Relaxed structures: amorphous La84Zr16 oxynitride with 49% N

A learned potential made each cell by melting and quenching, and DFT then relaxed it at 0 K.

A cell of the glass, with its volume free (La38N28O29Zr7), relaxed in r2SCAN+rVV10:
102
Lattice="12.3438 0 0 0 12.3438 0 0 0 12.3438" pbc="T T T"
O 4.264 1.198 0.285
Zr 6.449 1.686 0.408
O 3.269 7.337 0.43
Zr 7.858 10.418 0.564
N 7.617 3.428 0.745
N 3.917 4.202 0.661
O 8.107 6.741 0.676
La 2.114 12.202 0.727
La 10.356 6.41 0.764
O 12.119 12.069 1.039
La 6.315 5.373 1.327
La 11.442 9.633 1.279
La 4.79 9.025 1.418
N 11.053 4.246 1.635
O 1.447 9.708 1.682
Zr 3.846 2.562 1.981
O 9.758 1.151 2.071
O 9.469 10.673 2.135
La 2.893 5.803 2.163
N 6.765 9.945 2.448
N 2.146 1.37 2.523
La 12.05 1.812 2.524
N 5.743 1.896 2.491
La 8.929 3.276 2.656
O 4.705 7.059 2.892
N 10.799 7.733 2.857
O 7.345 4.858 3.445
La 8.654 8.792 3.496
O 3.894 9.991 3.494
La 5.639 11.891 3.639
Zr 9.504 12.119 3.631
N 3.616 3.782 3.782
La 11.789 5.694 3.879
La 1.769 9.095 3.926
O 1.571 6.728 3.99
O 0.123 3.398 4.123
O 7.827 0.613 4.416
N 11.103 0.67 4.571
La 5.791 3.061 4.63
La 2.262 2.057 4.848
La 5.269 8.55 4.85
O 9.558 10.454 4.938
O 4.336 1.076 5.11
N 9.023 3.324 5.588
La 7.871 5.575 5.643
O 7.568 8.027 5.568
La 3.254 5.466 5.675
O 5.887 10.746 5.699
O 10.466 5.99 5.859
La 11.414 2.776 6.03
O 0.581 9.569 5.977
Zr 8.286 1.559 6.223
N 5.588 5.046 6.162
O 1.665 3.873 6.342
La 10.905 8.256 6.328
N 3.67 7.823 6.423
La 11.312 11.552 6.503
La 4.853 0.188 7.227
N 6.517 1.816 7.159
La 7.662 9.948 7.262
N 0.217 0.988 7.569
N 9.506 0.77 7.682
N 9.942 9.669 7.819
La 1.827 8.493 7.893
La 5.171 6.868 8.061
La 10.077 5.269 8.229
La 5.954 3.789 8.344
O 11.522 3.444 8.435
N 12.061 7.349 8.382
La 1.734 3.559 8.552
N 7.807 5.384 8.576
O 3.337 1.457 8.695
N 3.791 4.843 8.762
N 6.223 11.37 8.751
O 6.597 8.485 8.931
Zr 10.908 1.475 8.981
La 1.463 0.05 9.374
O 1.274 10.048 9.586
La 7.602 0.582 9.662
O 3.51 8.038 9.708
La 11.03 9.704 9.896
O 11.395 12.063 9.984
La 5.135 9.934 10.194
Zr 12.182 6.523 10.306
N 1.218 4.999 10.647
N 9.975 2.176 10.719
N 6.341 2.324 10.658
N 10.391 5.601 10.7
La 7.729 7.326 10.682
La 3.765 2.459 10.865
La 8.383 3.915 10.99
La 3.628 5.817 10.96
N 1.449 1.631 11.157
O 6.033 5.975 11.188
La 12.148 3.436 11.665
N 12.067 8.013 11.742
La 1.964 8.899 11.667
N 9.596 10.067 11.798
O 6.499 9.193 11.898
O 3.656 10.469 12.079
La 10.159 0.246 12.174
N 7.55 12.335 12.281

A cell of the glass, with its volume free (La37N27O29Zr7), relaxed in r2SCAN+rVV10:
100
Lattice="12.1887 0 0 0 12.1887 0 0 0 12.1887" pbc="T T T"
Zr 1.711 9.106 0.132
O 6.907 3.474 0.313
N 9.446 0.611 0.423
O 0.954 4.394 0.366
La 4.906 7.794 0.367
O 5.56 10.232 0.368
La 4.646 3.257 0.699
O 9.696 4.048 0.659
N 0.435 7.597 0.73
La 7.917 5.768 0.907
La 0.628 2.206 1.097
La 4.102 11.861 1.443
O 8.736 10.259 1.532
N 9.563 7.383 1.635
O 2.541 10.229 1.699
La 2.111 5.743 2.015
Zr 10.131 11.857 2.133
La 8.605 2.625 2.232
O 6.721 7.363 2.239
O 2.392 1.141 2.345
O 11.526 10.314 2.334
N 3.786 7.365 2.386
O 11.65 0.936 2.561
N 3.814 4.106 2.789
Zr 8.202 8.701 2.755
La 11.59 7.984 2.933
O 7.478 4.588 3.006
La 5.268 5.869 3.515
La 1.113 11.457 3.527
O 8.949 0.461 3.562
O 6.343 1.968 3.595
La 4.246 9.218 3.722
O 4.625 11.815 3.916
N 0.686 6.306 3.976
La 3.863 2.084 4.113
O 9.884 3.339 4.11
O 6.733 9.599 4.178
La 9.216 5.771 4.344
N 9.362 8.356 4.43
La 6.925 11.961 4.673
Zr 6.821 3.49 4.976
N 2.341 9.761 4.973
La 12 4.36 5.261
N 11.769 11.862 5.489
N 7.238 5.542 5.604
La 9.915 1.427 5.663
La 1.917 7.424 5.713
N 4.632 7.346 5.768
N 4.995 3.665 5.958
N 2.666 1.188 6.135
La 10.594 9.794 6.126
La 7.371 8.234 6.187
N 7.758 2.443 6.399
N 10.314 5.367 6.419
La 3.778 11.286 6.375
O 8.792 11.263 6.582
Zr 0.741 0.664 6.807
N 11.996 2.446 6.832
Zr 5.343 5.678 6.796
O 6.061 12.015 6.82
O 1.064 5.472 6.893
La 2.625 3.722 7.2
O 0.258 8.504 7.241
O 9.326 8.31 7.559
La 8.454 4.572 7.73
La 5.897 1.926 7.921
La 11.27 6.696 8.138
N 6.655 6.616 8.219
N 3.944 5.717 8.422
N 6.437 9.572 8.45
Zr 7.693 11.156 8.38
La 4.493 8.096 8.506
N 3.208 11.027 8.652
O 0.375 11.985 8.666
La 1.295 9.769 9.043
La 11.75 3.164 9.145
N 6.928 3.442 9.24
O 9.978 1.61 9.317
N 2.25 3.171 9.318
O 6.748 0.247 9.649
La 8.144 8.083 9.628
O 9.773 4.483 9.798
O 0.165 5.462 9.831
La 2.274 0.982 10.03
La 5.809 5.215 10.121
N 8.836 10.503 10.17
La 4.815 10.925 10.268
La 2.365 5.366 10.424
La 10.901 12.075 10.431
O 10.283 7.466 10.503
La 8.54 2.756 10.821
N 3.11 8.574 10.771
O 0.251 1.595 11.12
N 0.357 10.153 11.207
O 6.866 6.996 11.354
N 4.062 0.704 11.549
La 11.195 5.635 11.851
La 7.618 11.464 11.909
N 4.2 5.32 12.006
La 10.534 9.041 12.112

A cell of the glass, with its volume free (La38N28O29Zr7), relaxed in r2SCAN+rVV10:
102
Lattice="12.3661 0 0 0 12.3661 0 0 0 12.3661" pbc="T T T"
O 5.551 7.223 0.023
O 9.106 5.82 0.079
N 11.043 12.253 0.335
N 8.743 9.193 0.394
La 0.628 10.916 0.408
La 10.648 7.792 0.575
N 8.161 11.938 0.735
N 4.284 0.9 1.025
La 1.472 4.979 1.126
La 6.97 5.653 1.134
Zr 4.197 2.893 1.309
La 10.139 4.128 1.371
O 5.117 10.353 1.431
La 4.254 8.164 1.636
O 8.597 2.355 1.826
La 7.47 10.161 2.007
N 5.774 3.821 2.241
N 11.615 8.931 2.411
La 9.827 0.46 2.458
N 2.24 6.892 2.508
N 2.037 10.482 2.58
N 2.842 3.502 2.696
N 12.18 4.364 2.705
N 8.492 4.863 2.943
La 3.928 11.908 2.893
Zr 1.17 8.649 3.002
N 5.538 7.141 3.312
Zr 7.356 3.251 3.378
O 11.924 0.799 3.628
O 8.963 11.124 3.715
La 1.057 2.629 3.886
La 4.321 5.163 3.943
La 0.112 5.949 4.365
La 7.886 6.451 4.609
La 10.4 9.109 4.625
La 0.68 11.497 4.577
O 2.436 0.531 4.718
O 7.929 1.691 4.662
O 5.14 11.039 4.8
O 10.416 6.768 4.943
N 0.65 8.647 4.985
O 6.489 4.303 5.088
O 8.191 8.725 5.113
La 4.519 8.628 5.312
La 7.301 11.918 5.361
O 0.626 4.163 5.814
O 3.692 6.215 6.031
La 8.431 3.259 6.572
La 3.686 12.153 6.662
N 8.236 5.872 6.928
O 0.374 11.488 7
N 5.748 8.215 7.06
O 9.942 1.388 7.222
La 0.825 9.014 7.203
O 3.159 9.94 7.158
O 8.287 11.036 7.158
O 5.836 0.419 7.256
La 10.535 6.185 7.348
La 5.78 5.823 7.402
N 10.715 9.128 7.361
La 12.176 2.526 7.487
La 8.063 8.582 7.452
La 2.246 5.568 7.909
La 10.459 11.554 7.93
N 10.486 3.916 8.316
N 7.666 2.839 8.713
N 3.043 0.886 8.789
La 5.337 2.16 8.836
O 4.127 4.198 8.813
N 0.184 7.192 8.821
O 1.023 3.885 9.042
La 4.331 8.894 9.016
La 7.178 11.645 9.18
Zr 9.581 2.123 9.339
La 1.417 11.76 9.413
N 11.651 1.079 9.491
N 3.163 6.963 9.54
Zr 10.688 8.654 9.524
N 6.438 6.52 9.575
N 9.6 7.007 9.656
N 9.006 9.991 9.82
La 8.208 5.015 10.032
O 8.878 0.352 10.338
O 5.928 10.05 10.309
La 11.628 4.877 10.361
La 2.274 2.582 10.504
O 5.886 0.76 10.601
La 4.688 5.576 10.796
La 1.378 7.921 10.804
N 2.581 10.125 10.775
La 7.475 8.288 10.933
N 9.933 2.91 11.244
N 11.63 9.417 11.338
O 1.26 0.572 11.482
Zr 11.662 1.488 11.503
O 6.597 4.127 11.65
La 4.479 11.533 11.736
Zr 9.509 10.998 11.761
O 0.372 3.281 11.852
La 7.567 1.721 12.081
O 3.347 3.941 12.112
O 0.052 6.306 12.066

A cell of the glass, with its volume free (La38N28O29Zr7), relaxed in r2SCAN+rVV10:
102
Lattice="12.3427 0 0 0 12.3427 0 0 0 12.3427" pbc="T T T"
La 7.719 7.102 0.104
N 1.683 11.316 0.103
O 2.473 2.283 0.218
La 9.179 10.5 0.344
La 10.528 4.482 0.387
La 1.556 6.646 0.587
O 11.954 8.169 0.643
La 6.565 0.685 0.736
O 8.718 2.57 0.707
N 11.175 11.472 1.263
N 3.312 5.089 1.396
N 5.59 2.708 1.603
N 3.025 8.866 1.587
La 3.053 0.579 1.782
O 6.456 6.822 1.85
La 0.779 10 1.919
N 9.372 5.771 2
La 10.25 1.239 2.057
La 7.471 4.118 2.091
O 9.028 8.98 2.11
O 8.268 12.06 2.194
O 11.294 3.302 2.277
La 1.275 3.665 2.259
La 4.277 6.958 2.53
N 0.502 5.987 2.69
La 11.031 7.402 2.876
N 4.928 12.295 3.177
O 2.167 11.271 3.645
N 2.723 2.061 3.726
La 4.307 10.106 3.706
La 4.493 3.741 3.754
La 7.705 7.381 3.814
O 8.473 2.705 3.912
La 9.584 10.532 3.92
O 11.797 9.668 4.03
La 6.941 0.74 4.231
La 10.573 4.344 4.261
N 3.655 5.9 4.498
O 10.855 0.308 4.581
O 0.354 3.698 4.711
N 6.642 5.242 4.713
N 5.756 8.406 4.721
Zr 3.79 0.75 4.962
La 1.412 5.785 5.049
La 0.481 11.374 5.181
N 5.278 2.13 5.442
N 8.764 8.936 5.408
N 11.273 6.521 5.536
N 4.932 11.327 5.819
La 7.594 3.644 6.059
La 5.07 6.499 6.092
N 8.277 12.327 6.142
La 6.788 9.962 6.336
Zr 10.015 1.045 6.365
O 10.159 3.088 6.383
La 0.937 2.547 6.575
N 2.427 0.292 6.842
O 2.685 3.983 6.771
Zr 12.109 7.899 6.912
O 11.843 0.32 7.129
N 1.608 7.058 7.201
O 8.396 5.325 7.532
La 8.838 7.585 7.524
N 0.396 9.981 7.548
Zr 4.175 11.457 7.745
La 4.585 2.785 7.83
La 10.708 4.822 8.255
O 4.976 5.125 8.28
Zr 1.116 11.837 8.27
O 6.975 2.746 8.351
N 5.154 9.597 8.432
O 9.652 0.818 8.527
La 10.352 10.867 8.51
La 7.274 0.425 8.605
N 0.44 3.845 8.557
N 10.958 7.487 8.567
La 2.744 8.671 8.567
O 8.154 10.033 8.56
La 2.344 5.194 8.678
N 4.938 0.587 8.837
O 2.714 10.977 9.255
La 7.048 4.974 9.527
N 7.435 7.34 9.634
Zr 6.756 9.18 9.769
O 3.253 3.086 9.924
O 0.897 0.598 9.97
O 9.685 4.257 10.309
La 3.297 0.711 10.643
La 12.03 8.462 10.632
N 2.027 8.044 10.657
N 10.978 10.675 10.691
La 9.422 1.926 10.751
La 0.796 2.91 10.795
O 7.826 0.241 11.07
O 7.057 9.351 11.777
Zr 12.144 12.055 11.819
O 6.727 5.06 11.882
La 3.452 9.824 11.925
N 11.375 1.688 11.983
O 0.409 4.809 12.079
La 4.425 3.855 12.264
O 4.569 12.11 12.303

A cell of the glass, with its volume free (La36N28O28Zr8), relaxed in r2SCAN+rVV10:
100
Lattice="12.32 0 0 0 12.32 0 0 0 12.32" pbc="T T T"
O 7.466 6.324 0.087
La 2.544 5.245 0.251
O 3.014 7.685 0.559
La 5.364 7.805 0.812
N 0.698 9.93 0.934
La 8.211 10.02 1.034
O 8.443 12.302 1.21
O 9.158 3.573 1.316
O 4.763 5.45 1.412
Zr 11.354 8.684 1.51
O 2.272 0.526 1.693
N 11.082 6.478 1.656
O 5.006 1.441 1.964
N 1.301 4.129 2.028
La 8.816 5.815 1.976
La 11.438 2.981 2.124
N 4.955 9.462 2.37
La 6.767 2.874 2.47
N 9.994 9.807 2.604
La 2.502 8.756 2.67
La 2.773 2.466 2.916
O 11.246 0.811 2.953
La 0.569 11.364 2.958
La 4.712 11.754 3.037
O 6.402 7.08 3.129
N 0.165 8.402 3.434
La 9.169 12.123 3.427
Zr 4.774 5.708 3.483
La 0.444 5.986 3.455
O 4.674 3.71 3.777
O 7.852 1.662 3.935
N 7.777 4.683 3.907
N 3.004 6.635 3.881
O 6.951 11.027 4.083
N 2.68 10.828 4.237
La 5.957 8.972 4.425
O 11.161 3.47 4.585
La 10.605 8.99 4.75
N 1.617 1.715 4.997
N 11.791 10.917 5.101
N 4.658 0.782 5.195
Zr 7.307 6.155 5.244
O 8.08 8.114 5.328
La 11.599 0.822 5.525
La 8.878 3.2 5.494
Zr 2.784 0.1 5.575
N 5.225 6.04 5.72
O 0.892 5.841 5.763
La 6.849 0.134 6.033
La 4.722 3.096 6.146
Zr 2.968 6.226 6.062
N 9.265 0.755 6.319
La 0.62 3.645 6.329
La 1.164 9.55 6.342
O 6.861 2.492 6.796
N 8.435 5.616 6.822
N 2.886 4.454 7.143
O 2.463 7.698 7.295
N 2.216 11.497 7.372
N 11.534 8.441 7.466
La 9.073 7.925 7.596
O 5.858 11.205 7.745
N 11.676 1.107 7.97
O 11.658 4.392 8.178
Zr 9.743 0.48 8.306
La 0.396 6.65 8.376
O 4.45 2.054 8.523
La 5.669 6.273 8.534
Zr 0.869 0.015 8.742
La 9.159 4.62 8.793
La 4.055 12.091 8.944
N 9.163 10.903 9.013
N 7.271 7.965 9.146
La 6.761 2.183 9.162
La 2.978 3.655 9.51
N 6.815 4.525 9.493
N 9.241 2.071 9.608
La 7.011 10.41 9.615
N 9.84 6.596 9.849
N 1.579 1.526 9.92
La 11.002 9.512 9.943
La 11.879 2.8 9.984
N 0.342 11.075 10.235
O 6.021 0.207 10.366
O 4.244 5.717 10.366
N 0.412 7.778 10.57
O 1.004 4.634 10.749
Zr 8.303 7.531 10.976
O 3.267 11.524 11.149
La 1.99 9.288 11.352
La 11.51 6.181 11.551
La 5.915 4.589 11.67
O 6.852 9.068 11.748
O 3.813 3.246 11.77
La 1.011 0.207 12.04
La 8.982 1.696 12.049
La 4.616 1.086 12.075
O 6.717 2.456 12.108
N 9.749 8.647 12.106
O 11.43 1.901 12.204

A cell of the glass, with its volume free (La37N27O29Zr7), relaxed in r2SCAN+rVV10:
100
Lattice="12.2635 0 0 0 12.2635 0 0 0 12.2635" pbc="T T T"
N 0.065 6.192 0.525
La 4.43 4.347 0.557
La 6.871 7.419 0.574
La 4.09 10.043 0.551
La 10.379 1.182 0.834
O 10.231 3.467 0.95
La 0.552 10.896 1.028
La 3.273 1.168 1.183
La 2.146 7.239 1.184
O 5.303 11.802 1.214
N 0.866 1.564 1.32
La 9.153 10.234 1.297
La 0.458 3.987 1.567
O 11.153 9.106 1.594
O 5.454 2.342 1.826
O 6.161 5.486 1.808
La 7.797 3.58 1.875
O 8.271 1.235 1.988
N 2.257 9.595 2.141
N 2.759 5.079 2.199
O 5.138 8.427 2.263
O 8.043 8.461 2.385
N 10.858 11.84 2.593
La 5.804 0.486 3.399
O 3.221 0.993 3.595
Zr 6.469 9.254 3.591
O 7.726 10.979 3.591
La 0.735 1.061 3.723
N 0.051 3.268 3.773
La 4.756 6.202 3.752
N 8.729 4.371 3.921
Zr 2.994 9.489 3.977
La 11.661 9.802 3.999
La 9.014 6.838 4.128
La 9.181 0.412 4.192
O 4.87 10.431 4.411
La 1.395 5.297 4.554
Zr 10.635 3.97 4.743
N 2.832 7.539 4.713
N 6.64 7.73 4.829
N 11.298 5.837 4.86
N 7.035 1.552 5.11
N 1.487 10.172 5.185
O 10.385 8.48 5.403
N 4.52 4.598 5.548
O 10.942 11.539 5.539
La 3.699 2.098 5.68
La 7.146 3.878 5.747
O 1.445 1.641 6.004
O 8.528 6 6.293
La 1.638 7.989 6.736
N 10.676 3.64 6.827
N 1.513 5.304 6.919
La 4.269 10.401 6.894
La 0.844 11.801 6.951
N 4.446 0.414 7.13
La 9.85 9.939 7.131
La 6.856 7.383 7.188
Zr 3.644 5.119 7.331
La 10.565 6.146 7.273
La 6.825 0.693 7.416
La 0.78 3.182 7.816
N 7.5 2.838 7.955
O 3.359 3.235 7.968
O 2.229 9.929 7.981
O 8.431 11.455 8.173
O 5.411 5.699 8.303
N 5.653 9.226 8.325
Zr 9.488 3.13 8.429
O 2.989 7.013 8.394
N 8.715 8.291 8.448
O 11.563 10.703 8.462
N 1.563 0.705 9.06
N 9.197 4.998 9.245
La 3.816 1.261 9.357
La 6.824 4.39 9.78
La 7.066 10.196 9.844
La 4.771 7.489 9.882
La 10.078 12.102 9.908
O 5.978 0.132 9.977
N 10.43 2.162 10.026
La 1.187 10.524 10.047
Zr 9.013 7.155 10.059
N 0.627 4.051 10.175
La 1.363 6.218 10.157
N 11.192 6.902 10.153
N 7.041 6.583 10.635
La 0.729 1.683 10.966
La 10.775 4.519 11.106
N 11.762 11.817 11.426
O 3.671 2.432 11.537
O 5.703 9.06 11.505
O 3.504 6.351 11.634
N 1.032 8.73 11.683
O 8.521 11.734 11.749
O 6.926 3.282 11.81
O 9.154 8.343 11.829
O 2.606 11.635 11.886
La 6.648 0.981 12.075
Zr 11.467 7.879 12.056
